Relaxed structures from a DFT study of C on Ga's site at the As core of the 30° Shockley partial in GaAs (F-43m)

They can include metastable forms and reference structures, such as a clean host or a free molecule. Learned potentials proposed many of the starting structures, and made any amorphous part.

The defect in the dipole's cell (As288CGa287, charge -3), relaxed in r2SCAN:
576
Lattice="21.4436 -19.6645 0.9696 20.3312 19.6645 -0.8532 0 0 16.0337" pbc="T T T"
As 12.498 9.396 -0.357
Ga 28.733 10.24 -0.287
As 17.19 6.126 -0.185
As 24.154 6.13 -0.153
Ga 19.509 6.942 -0.153
Ga 26.458 6.951 -0.208
As 19.498 9.399 -0.164
As 26.435 9.403 -0.208
Ga 14.829 10.21 -0.232
Ga 21.817 10.222 -0.158
As 14.859 12.674 -0.204
Ga 24.156 13.507 -0.154
Ga 24.213 3.677 -0.101
As 21.837 12.676 -0.123
Ga 17.192 13.488 -0.13
As 24.253 15.951 -0.107
As 17.258 15.944 -0.043
Ga 19.595 16.776 -0.015
As 12.821 -0.43 0.098
Ga 12.877 -2.868 0.183
Ga 26.853 -2.86 0.237
As 29.296 -6.942 0.407
Ga 10.681 -6.15 0.38
As 31.642 -3.585 0.396
Ga 31.624 -6.07 0.498
As 8.401 -6.995 0.607
Ga 6.258 -2.845 0.729
Ga 34.001 -2.805 0.863
As 6.248 -0.426 1.04
Ga 3.989 0.396 0.956
As 41.186 -0.424 1.113
Ga 38.912 0.415 1.169
As 4.256 2.853 1.226
As 34.158 -0.361 1.283
Ga 6.654 3.573 1.341
As 6.664 6.07 1.404
Ga 34.488 3.755 1.51
As 34.526 6.197 1.54
Ga 8.996 6.898 1.57
Ga 11.33 10.244 1.62
As 11.421 2.778 1.72
As 32.187 3 1.675
As 13.688 6.118 1.727
Ga 29.91 7.009 1.669
As 29.895 9.445 1.691
As 9.406 -0.533 1.752
Ga 13.72 3.65 1.808
Ga 27.674 3.687 1.848
As 27.622 6.143 1.788
Ga 16.009 6.939 1.806
As 16.005 9.401 1.785
As 22.967 9.394 1.843
Ga 18.331 10.216 1.838
Ga 25.276 10.218 1.806
As 25.277 12.663 1.84
As 18.424 2.854 1.902
As 25.378 2.859 1.908
Ga 20.733 3.669 1.914
As 20.679 6.124 1.859
Ga 22.989 6.943 1.851
As 18.354 12.674 1.874
Ga 20.679 13.497 1.89
Ga 23.089 16.786 1.937
As 16.267 -0.417 2.041
As 23.211 -0.421 2.046
As 30.037 -0.407 1.952
Ga 18.557 0.401 2.031
Ga 25.51 0.404 2.007
As 20.752 15.95 1.965
Ga 11.608 0.321 2.103
As 18.729 -16.785 2.216
Ga 21.05 -15.962 2.192
As 14.031 -3.694 2.217
As 21.032 -3.686 2.186
Ga 16.339 -2.867 2.162
Ga 23.344 -2.873 2.191
As 21.111 -13.503 2.262
Ga 16.501 -12.663 2.314
Ga 23.438 -12.692 2.281
As 16.501 -10.213 2.333
As 23.454 -10.232 2.3
Ga 18.812 -9.402 2.292
As 18.784 -6.95 2.269
As 25.769 -6.968 2.315
Ga 14.14 -6.135 2.312
Ga 21.096 -6.139 2.257
As 28.047 -3.681 2.286
Ga 30.37 -2.821 2.322
Ga 11.866 -9.392 2.415
Ga 25.785 -9.431 2.353
As 11.838 -6.945 2.394
Ga 28.094 -6.141 2.384
Ga 9.519 -2.848 2.372
Ga 32.164 0.659 2.376
As 30.454 -10.277 2.492
As 32.795 -6.938 2.538
Ga 7.251 -6.174 2.635
As 7.269 -3.75 2.718
Ga 35.138 -6.151 2.758
As 35.194 -3.691 2.845
Ga 37.554 -2.889 2.941
As 2.823 -0.416 2.953
Ga 0.548 0.413 3.028
As 37.777 -0.434 3.157
Ga 7.629 0.299 3.151
Ga 35.499 0.371 3.253
As 7.82 2.785 3.388
As 35.614 2.862 3.465
As 10.173 6.066 3.611
Ga 33.37 7.032 3.552
Ga 10.182 3.57 3.657
Ga 31.082 3.858 3.688
As 31.049 6.273 3.678
Ga 12.493 6.928 3.704
As 12.5 9.408 3.653
Ga 28.738 10.241 3.719
As 14.934 2.851 3.845
As 28.838 2.868 3.84
As 17.193 6.128 3.825
Ga 26.461 6.957 3.799
As 19.494 9.396 3.845
As 26.435 9.404 3.798
Ga 14.831 10.222 3.778
As 14.856 12.687 3.807
As 21.907 2.852 3.93
Ga 17.242 3.671 3.89
Ga 24.209 3.672 3.906
As 24.156 6.127 3.853
Ga 19.509 6.941 3.857
Ga 21.81 10.216 3.852
As 21.822 12.669 3.887
Ga 17.191 13.494 3.882
Ga 24.136 13.496 3.86
As 24.178 15.943 3.937
As 19.735 -0.415 4.049
Ga 15.098 0.397 4.031
Ga 22.034 0.398 4.035
Ga 28.907 0.385 3.976
As 17.255 15.95 3.973
Ga 19.595 16.78 3.992
As 12.832 -0.43 4.116
As 26.623 -0.421 4.053
As 22.199 -16.788 4.184
Ga 17.58 -15.961 4.238
Ga 24.547 -15.974 4.203
As 17.525 -3.679 4.183
As 24.523 -3.696 4.221
Ga 19.835 -2.868 4.167
As 17.641 -13.501 4.302
As 24.599 -13.512 4.283
Ga 19.956 -12.684 4.273
As 19.966 -10.226 4.295
Ga 15.337 -9.388 4.34
Ga 22.286 -9.414 4.298
As 22.263 -6.958 4.272
As 15.304 -6.942 4.318
Ga 24.586 -6.151 4.3
Ga 17.608 -6.128 4.264
Ga 12.918 -2.877 4.253
Ga 26.841 -2.868 4.254
Ga 26.949 -12.734 4.363
As 26.963 -10.256 4.368
As 13.027 -10.189 4.416
As 29.301 -6.942 4.413
Ga 10.703 -6.152 4.429
As 10.653 -3.732 4.39
As 31.66 -3.585 4.401
Ga 29.293 -9.423 4.469
Ga 31.631 -6.071 4.504
As 8.404 -6.99 4.609
Ga 6.15 -2.86 4.755
Ga 34.044 -2.845 4.857
Ga 32.247 0.655 4.86
As 6.252 -0.427 5.032
Ga 4.002 0.408 4.965
As 41.158 -0.42 5.138
Ga 38.872 0.413 5.207
As 4.253 2.866 5.238
As 34.367 -0.428 5.28
Ga 6.636 3.627 5.363
As 6.658 6.107 5.42
Ga 34.505 3.772 5.482
As 34.527 6.217 5.536
As 32.225 2.982 5.636
Ga 8.998 6.913 5.58
Ga 11.332 10.252 5.631
As 11.417 2.781 5.727
As 13.687 6.121 5.736
Ga 29.902 7.021 5.709
As 29.891 9.455 5.714
As 9.41 -0.563 5.78
Ga 13.717 3.653 5.814
Ga 27.665 3.69 5.826
As 27.616 6.146 5.798
Ga 16.009 6.94 5.814
As 16.004 9.401 5.793
Ga 18.329 10.213 5.847
Ga 25.276 10.217 5.814
As 25.275 12.662 5.848
As 30.235 -0.349 5.946
As 18.43 2.857 5.914
As 25.37 2.857 5.917
Ga 20.737 3.67 5.926
As 20.681 6.125 5.869
Ga 22.991 6.942 5.858
As 22.966 9.394 5.852
As 18.351 12.669 5.883
Ga 20.673 13.492 5.903
Ga 18.565 0.404 6.041
Ga 25.472 0.402 6.041
As 20.727 15.945 5.985
Ga 23.045 16.786 5.965
As 16.278 -0.414 6.054
As 23.184 -0.425 6.064
Ga 11.602 0.322 6.111
As 18.721 -16.786 6.226
Ga 21.047 -15.963 6.198
As 21.01 -3.686 6.192
Ga 16.373 -2.865 6.195
Ga 23.328 -2.877 6.199
As 21.111 -13.504 6.269
Ga 16.502 -12.653 6.317
Ga 23.44 -12.691 6.286
As 16.495 -10.204 6.338
As 23.457 -10.23 6.305
Ga 18.807 -9.397 6.299
As 25.779 -6.96 6.319
As 18.774 -6.945 6.275
Ga 14.144 -6.131 6.332
Ga 21.087 -6.138 6.265
As 14.083 -3.689 6.269
As 28.072 -3.662 6.289
Ga 30.399 -2.784 6.319
Ga 11.871 -9.398 6.445
Ga 25.789 -9.425 6.356
As 11.848 -6.962 6.435
Ga 28.106 -6.128 6.388
As 30.456 -10.267 6.502
As 32.795 -6.932 6.55
Ga 9.545 -2.857 6.473
Ga 7.247 -6.166 6.634
As 7.266 -3.741 6.71
Ga 35.137 -6.146 6.779
As 35.187 -3.685 6.881
Ga 37.545 -2.875 6.963
As 2.83 -0.416 6.955
Ga 0.563 0.417 7.028
Ga 7.614 0.312 7.121
As 37.7 -0.413 7.206
Ga 35.407 0.451 7.334
As 7.808 2.797 7.388
As 35.598 2.912 7.477
As 10.171 6.07 7.62
Ga 33.369 7.015 7.566
Ga 10.173 3.575 7.659
Ga 31.082 3.735 7.673
As 31.07 6.186 7.674
Ga 12.492 6.929 7.714
As 12.501 9.408 7.663
Ga 28.729 10.258 7.727
As 28.809 2.888 7.837
As 17.192 6.13 7.834
Ga 26.458 6.952 7.81
As 26.434 9.403 7.807
Ga 14.833 10.217 7.787
As 14.863 12.68 7.816
Ga 28.99 0.442 7.91
As 14.932 2.851 7.851
As 21.909 2.852 7.943
Ga 17.24 3.672 7.898
Ga 24.212 3.675 7.917
As 24.153 6.128 7.864
Ga 19.51 6.942 7.866
As 19.494 9.398 7.855
Ga 21.81 10.217 7.861
As 21.823 12.671 7.899
Ga 17.197 13.491 7.891
Ga 24.137 13.5 7.868
As 24.178 15.948 7.947
As 26.69 -0.41 8.029
Ga 15.096 0.397 8.04
As 17.267 15.946 7.982
Ga 19.607 16.778 8.017
As 12.829 -0.429 8.126
As 19.729 -0.418 8.066
Ga 22.023 0.397 8.054
As 22.196 -16.784 8.191
Ga 17.583 -15.955 8.249
Ga 24.539 -15.966 8.21
As 17.527 -3.682 8.221
As 24.531 -3.691 8.221
Ga 19.836 -2.87 8.19
As 17.64 -13.495 8.308
As 24.597 -13.505 8.292
Ga 19.958 -12.683 8.28
As 19.969 -10.224 8.298
Ga 22.289 -9.413 8.304
As 22.267 -6.956 8.275
As 15.301 -6.947 8.337
Ga 17.607 -6.132 8.28
Ga 24.592 -6.15 8.305
Ga 12.915 -2.875 8.281
Ga 26.852 -2.861 8.251
Ga 26.94 -12.71 8.375
As 13.022 -10.2 8.443
As 26.959 -10.24 8.379
Ga 15.333 -9.395 8.354
As 29.298 -6.939 8.424
As 31.646 -3.583 8.412
Ga 29.292 -9.418 8.48
Ga 10.701 -6.142 8.458
Ga 31.627 -6.068 8.515
As 10.652 -3.723 8.512
As 8.4 -6.977 8.613
Ga 6.154 -2.864 8.743
Ga 34.006 -2.804 8.879
As 6.242 -0.421 9.011
Ga 3.987 0.413 8.978
As 41.193 -0.423 9.138
Ga 38.917 0.415 9.189
As 4.243 2.871 9.244
As 34.16 -0.36 9.298
Ga 6.619 3.647 9.355
As 6.652 6.12 9.425
Ga 34.488 3.756 9.521
As 34.526 6.199 9.548
Ga 8.996 6.911 9.591
Ga 11.331 10.249 9.641
As 11.41 2.784 9.732
As 32.188 2.999 9.689
As 13.686 6.12 9.745
Ga 29.91 7.007 9.683
As 29.894 9.443 9.702
As 9.407 -0.563 9.843
Ga 13.714 3.65 9.82
As 27.622 6.143 9.806
Ga 16.008 6.94 9.824
As 16.006 9.402 9.805
Ga 25.276 10.218 9.82
As 18.424 2.853 9.924
As 25.378 2.858 9.925
Ga 20.733 3.669 9.934
Ga 27.675 3.686 9.865
As 20.678 6.124 9.878
Ga 22.989 6.943 9.869
As 22.967 9.395 9.861
Ga 18.331 10.218 9.858
As 18.355 12.676 9.897
As 25.277 12.663 9.856
Ga 20.681 13.499 9.917
As 30.037 -0.407 9.967
Ga 25.51 0.404 10.024
As 20.76 15.952 10.012
Ga 23.099 16.788 10.003
As 16.269 -0.42 10.066
As 23.212 -0.422 10.061
Ga 11.601 0.329 10.115
Ga 18.558 0.4 10.054
As 18.73 -16.785 10.232
Ga 21.051 -15.961 10.208
As 21.033 -3.687 10.198
Ga 16.345 -2.869 10.226
Ga 23.346 -2.875 10.204
As 21.112 -13.503 10.277
Ga 16.502 -12.663 10.328
Ga 23.439 -12.69 10.297
As 16.501 -10.214 10.344
As 23.454 -10.231 10.315
Ga 18.812 -9.403 10.306
As 18.785 -6.951 10.281
As 25.77 -6.968 10.331
Ga 14.14 -6.132 10.35
Ga 21.097 -6.14 10.272
As 14.036 -3.691 10.319
As 28.048 -3.681 10.3
Ga 30.37 -2.821 10.336
Ga 25.785 -9.43 10.372
Ga 28.094 -6.14 10.4
Ga 32.164 0.658 10.391
As 30.455 -10.267 10.513
Ga 11.863 -9.383 10.467
As 11.833 -6.931 10.477
As 32.796 -6.934 10.557
Ga 7.25 -6.174 10.64
Ga 9.51 -2.831 10.585
As 7.257 -3.748 10.707
Ga 35.138 -6.149 10.778
As 35.195 -3.69 10.864
Ga 37.555 -2.889 10.962
As 2.839 -0.412 10.983
Ga 7.545 0.343 11.067
Ga 0.559 0.414 11.053
As 37.777 -0.434 11.176
Ga 35.499 0.37 11.269
As 7.785 2.809 11.373
As 35.615 2.86 11.477
As 10.165 6.056 11.63
Ga 33.376 7.013 11.567
Ga 10.156 3.555 11.666
Ga 31.082 3.855 11.704
As 31.05 6.269 11.693
Ga 12.485 6.917 11.724
As 12.497 9.4 11.672
Ga 28.738 10.211 11.731
As 17.19 6.125 11.843
Ga 26.46 6.953 11.817
As 26.432 9.4 11.814
Ga 14.826 10.217 11.797
As 14.854 12.684 11.826
As 14.922 2.838 11.859
As 21.91 2.853 11.948
As 28.839 2.866 11.856
Ga 17.235 3.667 11.909
Ga 24.21 3.672 11.924
As 24.156 6.127 11.871
Ga 19.509 6.942 11.876
As 19.499 9.399 11.864
Ga 21.819 10.224 11.872
As 21.841 12.679 11.909
Ga 17.188 13.492 11.903
Ga 24.16 13.514 11.88
Ga 28.908 0.384 11.992
As 17.251 15.948 11.997
As 24.273 15.96 11.989
Ga 19.588 16.779 12.02
As 12.819 -0.435 12.133
As 19.743 -0.416 12.068
As 26.624 -0.422 12.069
Ga 15.096 0.386 12.055
Ga 22.039 0.399 12.052
As 22.197 -16.786 12.204
Ga 24.542 -15.968 12.226
As 17.56 -3.687 12.212
As 24.527 -3.697 12.235
Ga 19.86 -2.868 12.188
Ga 17.581 -15.962 12.253
As 17.642 -13.503 12.316
As 24.597 -13.507 12.304
Ga 19.958 -12.686 12.289
As 19.969 -10.228 12.308
Ga 22.288 -9.416 12.315
As 15.319 -6.955 12.336
As 22.267 -6.96 12.287
Ga 24.588 -6.152 12.318
Ga 17.622 -6.137 12.285
Ga 26.844 -2.868 12.269
Ga 26.945 -12.727 12.398
As 26.961 -10.251 12.394
As 13.04 -10.214 12.436
Ga 15.347 -9.4 12.358
As 29.299 -6.941 12.432
As 31.657 -3.584 12.418
Ga 12.87 -2.867 12.358
Ga 29.291 -9.421 12.491
Ga 10.678 -6.169 12.534
Ga 31.629 -6.07 12.522
As 8.398 -7.022 12.61
As 10.52 -3.709 12.727
Ga 6.278 -2.819 12.762
Ga 34.04 -2.844 12.873
Ga 32.246 0.654 12.875
As 6.303 -0.391 13.04
Ga 4.03 0.411 12.991
As 41.159 -0.42 13.157
Ga 38.872 0.414 13.226
As 34.366 -0.428 13.296
As 4.253 2.868 13.258
Ga 6.642 3.597 13.392
As 6.661 6.085 13.449
Ga 34.508 3.761 13.498
As 34.533 6.201 13.55
Ga 8.995 6.904 13.601
Ga 11.328 10.246 13.648
As 11.347 2.678 13.739
As 32.225 2.98 13.653
Ga 29.904 7.01 13.727
As 29.893 9.442 13.731
Ga 13.669 3.585 13.826
Ga 27.666 3.687 13.843
As 13.662 6.073 13.751
As 27.616 6.142 13.815
Ga 15.989 6.914 13.83
As 15.995 9.382 13.809
Ga 25.305 10.249 13.831
As 9.404 -1.084 13.922
As 18.433 2.859 13.93
As 25.371 2.857 13.934
Ga 20.741 3.676 13.942
As 20.689 6.134 13.885
Ga 23.001 6.957 13.875
As 22.989 9.416 13.868
Ga 18.323 10.204 13.864
As 18.352 12.663 13.899
As 25.329 12.712 13.863
Ga 20.676 13.491 13.919
As 30.235 -0.35 13.963
As 20.742 15.944 14.001
Ga 23.069 16.783 13.977
As 16.287 -0.418 14.07
As 23.188 -0.425 14.081
Ga 11.525 0.182 14.124
Ga 18.574 0.406 14.058
Ga 25.475 0.402 14.058
As 18.72 -16.785 14.244
Ga 21.046 -15.963 14.219
As 21.03 -3.688 14.211
Ga 16.404 -2.866 14.209
Ga 23.341 -2.877 14.217
As 21.109 -13.504 14.288
Ga 16.507 -12.662 14.333
Ga 23.438 -12.691 14.308
As 23.456 -10.23 14.325
Ga 18.815 -9.404 14.316
As 18.787 -6.953 14.292
As 25.778 -6.96 14.34
Ga 14.161 -6.153 14.348
Ga 21.097 -6.141 14.282
As 14.119 -3.707 14.284
As 28.071 -3.662 14.307
Ga 30.398 -2.784 14.336
As 16.505 -10.215 14.354
Ga 25.788 -9.426 14.381
Ga 28.105 -6.127 14.407
As 30.453 -10.273 14.521
Ga 11.884 -9.448 14.464
As 11.877 -7.019 14.462
C 9.569 -3.046 14.498
As 32.791 -6.936 14.567
Ga 7.333 -6.15 14.641
As 7.586 -3.68 14.683
Ga 35.132 -6.148 14.796
As 35.178 -3.687 14.897
Ga 37.533 -2.876 14.978
As 2.837 -0.419 14.966
Ga 0.567 0.417 15.043
As 37.695 -0.414 15.221
Ga 7.668 0.172 15.185
Ga 35.404 0.451 15.352
As 7.845 2.699 15.392
As 35.596 2.911 15.498
As 10.17 6.048 15.634
Ga 33.377 6.988 15.582
Ga 10.175 3.549 15.683
Ga 31.081 3.732 15.691
As 31.071 6.182 15.694
Ga 12.488 6.914 15.728
Ga 28.99 0.441 15.928
As 14.922 2.842 15.864
As 28.809 2.886 15.855
Ga 17.235 3.668 15.91
As 26.691 -0.411 16.048
Ga 15.097 0.393 16.048
As 21.911 2.854 15.958
As 19.735 -0.417 16.081
Ga 22.027 0.399 16.069
As 22.199 -16.785 16.21
Ga 24.545 -15.971 16.234
As 10.544 -3.692 16.219
As 17.554 -3.688 16.226
As 24.534 -3.69 16.242
Ga 19.855 -2.869 16.203
Ga 17.581 -15.956 16.268
As 17.64 -13.497 16.328
As 24.598 -13.51 16.313
Ga 19.957 -12.684 16.299
As 19.97 -10.226 16.319
Ga 22.289 -9.413 16.324
As 22.27 -6.956 16.296
Ga 17.62 -6.138 16.293
Ga 24.592 -6.148 16.325
Ga 26.946 -12.728 16.402
As 26.96 -10.252 16.4
Ga 15.343 -9.407 16.368
As 15.317 -6.96 16.35
As 13.04 -10.235 16.454
Ga 29.29 -9.422 16.498
